Relaxed structures: P42/mnm MoO2(100) on P63/mmc Ti2AlN(0001)

6 cells of MoO2(100) on 10 of Ti2AlN(0001), with [001] along [1-100]; the film is strained by +0.9% and −4.8% in the plane and +1.1% along its normal. The learned potential PET-MAD placed the film on the substrate, for up to three pairs of terminations. DFT then relaxed up to 6 Å on each side of the interface, with the rest of the substrate held and the rest of the film rigid, and the same atoms of each slab alone.

The interface (20 Al, 30 Mo, 20 N, 60 O and 40 Ti atoms), relaxed in r2SCAN+rVV10:
170
Lattice="0 5.1531 0 -14.8756 0 0 0 0 38.4" pbc="T T F"
Al -11.899 1.715 6.742
Al -8.924 1.715 6.742
Al -5.949 1.715 6.742
Al -2.974 1.715 6.742
Al 0.001 1.715 6.742
Al -13.387 4.291 6.742
Al -10.412 4.291 6.742
Al -7.437 4.291 6.742
Al -4.462 4.291 6.742
Al -1.486 4.291 6.742
Ti -13.388 0.858 8.969
Ti -10.413 0.858 8.969
Ti -7.438 0.858 8.969
Ti -4.463 0.858 8.969
Ti -1.488 0.858 8.969
Ti -11.901 3.434 8.969
Ti -8.926 3.434 8.969
Ti -5.95 3.434 8.969
Ti -2.975 3.434 8.969
Ti 0 3.434 8.969
N -11.902 0.001 10.141
N -8.927 0.001 10.141
N -5.951 0.001 10.141
N -2.976 0.001 10.141
N -0.001 0.001 10.141
N -13.389 2.577 10.141
N -10.414 2.577 10.141
N -7.439 2.577 10.141
N -4.464 2.577 10.141
N -1.489 2.577 10.141
Ti -11.902 1.718 11.302
Ti -8.926 1.718 11.302
Ti -5.951 1.718 11.302
Ti -2.976 1.718 11.302
Ti -0.001 1.718 11.302
Ti -13.389 4.294 11.302
Ti -10.414 4.294 11.302
Ti -7.439 4.294 11.302
Ti -4.464 4.294 11.302
Ti -1.488 4.294 11.302
Al -13.388 0.859 13.508
Al -10.413 0.859 13.508
Al -7.438 0.859 13.508
Al -4.463 0.859 13.508
Al -1.488 0.859 13.508
Al -11.9 3.435 13.508
Al -8.925 3.435 13.508
Al -5.95 3.435 13.508
Al -2.975 3.435 13.508
Al 0 3.435 13.508
Ti -8.914 1.728 15.736
Ti -5.958 1.713 15.705
Ti -2.966 1.695 15.707
Ti -7.442 4.298 15.714
Ti -4.456 4.278 15.705
Ti -1.491 4.29 15.735
Ti -11.902 1.732 15.759
Ti -0.002 1.709 15.785
Ti -13.381 4.292 15.761
Ti -10.41 4.3 15.781
N -4.457 2.542 16.822
N -5.955 5.13 16.837
N -11.901 0 16.925
N -8.886 0.007 16.892
N -13.373 2.575 16.928
N -10.398 2.579 16.925
N -7.43 2.583 16.88
N -1.514 2.561 16.895
N -2.973 5.136 16.878
N -0.011 5.144 16.928
Ti -4.47 0.852 17.992
Ti -5.941 3.424 18.019
Ti -13.349 0.842 18.13
Ti -7.379 0.816 18.129
Ti -10.358 0.863 18.058
Ti -8.852 3.438 18.109
Ti -3.006 3.375 18.071
Ti -0.023 3.437 18.073
Ti -1.557 0.831 18.16
Ti -11.915 3.412 18.193
O -8.725 1.763 19.146
O -11.897 1.653 19.227
O -3.103 1.729 19.202
O -1.649 4.208 19.179
O -13.341 4.319 19.215
O -7.317 4.31 19.217
Mo -4.988 1.947 20.306
Mo -10.236 2.087 20.442
Mo -0.122 4.62 20.439
Mo -5.452 4.56 20.498
Mo -0.39 2.022 20.644
Mo -10.311 4.597 20.638
O -4.217 0.624 21.547
O -9.12 3.343 21.536
O -4.169 3.374 21.463
O -14.062 0.821 21.574
O -9.196 0.77 21.573
O -14.108 3.278 21.599
O -1.878 2.027 21.744
O -6.614 2.055 21.685
O -11.803 4.609 21.749
O -1.61 4.631 21.828
O -11.566 2.074 21.871
O -6.762 4.658 21.855
Mo -2.788 0.629 22.93
Mo -7.708 0.89 22.914
Mo -7.694 3.243 22.922
Mo -2.784 3.436 22.912
Mo -12.676 0.867 22.973
Mo -12.681 3.24 22.991
O -3.829 2.036 23.986
O -13.738 4.626 24.021
O -8.764 4.635 23.996
O -13.777 2.042 24.11
O -8.824 2.065 24.059
O -3.88 4.603 24.074
O -1.373 0.748 24.308
O -11.282 0.762 24.317
O -6.32 0.777 24.301
O -11.289 3.336 24.327
O -6.318 3.319 24.305
O -1.373 3.341 24.301
Mo -10.201 2.048 25.404
Mo -5.243 2.048 25.404
Mo -0.284 2.048 25.404
Mo -10.201 4.624 25.404
Mo -5.243 4.624 25.404
Mo -0.284 4.624 25.404
O -14.083 0.758 26.536
O -9.124 0.758 26.536
O -4.166 0.758 26.536
O -14.083 3.335 26.536
O -9.124 3.335 26.536
O -4.166 3.335 26.536
O -11.598 2.045 26.811
O -6.639 2.045 26.811
O -1.68 2.045 26.811
O -11.598 4.622 26.811
O -6.639 4.622 26.811
O -1.68 4.622 26.811
Mo -12.702 0.757 27.854
Mo -7.744 0.757 27.854
Mo -2.785 0.757 27.854
Mo -12.702 3.334 27.854
Mo -7.744 3.334 27.854
Mo -2.785 3.334 27.854
O -13.771 2.046 29.058
O -8.813 2.046 29.058
O -3.854 2.046 29.058
O -13.771 4.623 29.058
O -8.813 4.623 29.058
O -3.854 4.623 29.058
O -11.384 0.761 29.42
O -6.426 0.761 29.42
O -1.467 0.761 29.42
O -11.384 3.338 29.42
O -6.426 3.338 29.42
O -1.467 3.338 29.42
Mo -10.185 2.049 30.294
Mo -5.227 2.049 30.294
Mo -0.268 2.049 30.294
Mo -10.185 4.625 30.294
Mo -5.227 4.625 30.294
Mo -0.268 4.625 30.294
O -10.009 0.761 31.684
O -5.051 0.761 31.684
O -0.092 0.761 31.684
O -10.009 3.337 31.684
O -5.051 3.337 31.684
O -0.092 3.337 31.684

The strained slab of P42/mnm MoO2(100) alone (30 Mo and 60 O atoms), relaxed in r2SCAN+rVV10:
90
Lattice="0 5.1531 0 -14.8756 0 0 0 0 25.6" pbc="T T F"
O -5.472 0.718 6.58
O -0.511 0.723 6.579
O -10.43 0.755 6.58
O -10.434 3.299 6.581
O -5.47 3.337 6.578
O -0.513 3.33 6.58
Mo -5.196 2.028 7.934
Mo -0.223 2.027 7.944
Mo -10.139 4.604 7.944
Mo -10.201 2.027 7.981
Mo -5.229 4.604 7.989
Mo -0.281 4.603 7.98
O -13.838 0.716 8.69
O -3.922 0.741 8.69
O -8.878 0.762 8.688
O -13.837 3.337 8.689
O -8.878 3.292 8.688
O -3.922 3.314 8.69
O -6.49 2.027 9.235
O -1.543 2.027 9.215
O -11.449 4.603 9.226
O -11.558 2.027 9.266
O -6.598 4.604 9.259
O -1.631 4.603 9.272
Mo -12.639 0.642 10.365
Mo -7.681 0.834 10.365
Mo -2.723 0.833 10.364
Mo -7.682 3.221 10.365
Mo -2.723 3.222 10.364
Mo -12.639 3.412 10.365
O -13.754 2.026 11.334
O -8.798 4.604 11.333
O -3.841 4.604 11.337
O -8.873 2.027 11.395
O -3.91 2.026 11.394
O -13.831 4.604 11.396
O -11.318 0.723 11.739
O -6.359 0.747 11.738
O -1.399 0.756 11.736
O -11.317 3.331 11.738
O -6.36 3.306 11.739
O -1.398 3.298 11.736
Mo -10.19 2.027 12.812
Mo -5.231 2.027 12.812
Mo -0.273 2.027 12.812
Mo -10.19 4.604 12.812
Mo -5.231 4.604 12.812
Mo -0.273 4.604 12.812
O -14.071 0.738 13.944
O -9.113 0.738 13.944
O -4.154 0.738 13.944
O -14.071 3.314 13.944
O -9.113 3.314 13.944
O -4.154 3.314 13.944
O -11.586 2.025 14.219
O -6.628 2.025 14.219
O -1.669 2.025 14.219
O -11.586 4.601 14.219
O -6.628 4.601 14.219
O -1.669 4.601 14.219
Mo -12.691 0.737 15.261
Mo -7.732 0.737 15.261
Mo -2.773 0.737 15.261
Mo -12.691 3.313 15.261
Mo -7.732 3.313 15.261
Mo -2.773 3.313 15.261
O -13.76 2.026 16.466
O -8.801 2.026 16.466
O -3.843 2.026 16.466
O -13.76 4.602 16.466
O -8.801 4.602 16.466
O -3.843 4.602 16.466
O -11.373 0.741 16.828
O -6.414 0.741 16.828
O -1.456 0.741 16.828
O -11.373 3.317 16.828
O -6.414 3.317 16.828
O -1.456 3.317 16.828
Mo -10.174 2.028 17.702
Mo -5.215 2.028 17.702
Mo -0.257 2.028 17.702
Mo -10.174 4.605 17.702
Mo -5.215 4.605 17.702
Mo -0.257 4.605 17.702
O -9.998 0.74 19.091
O -5.039 0.74 19.091
O -0.08 0.74 19.091
O -9.998 3.316 19.091
O -5.039 3.316 19.091
O -0.08 3.316 19.091
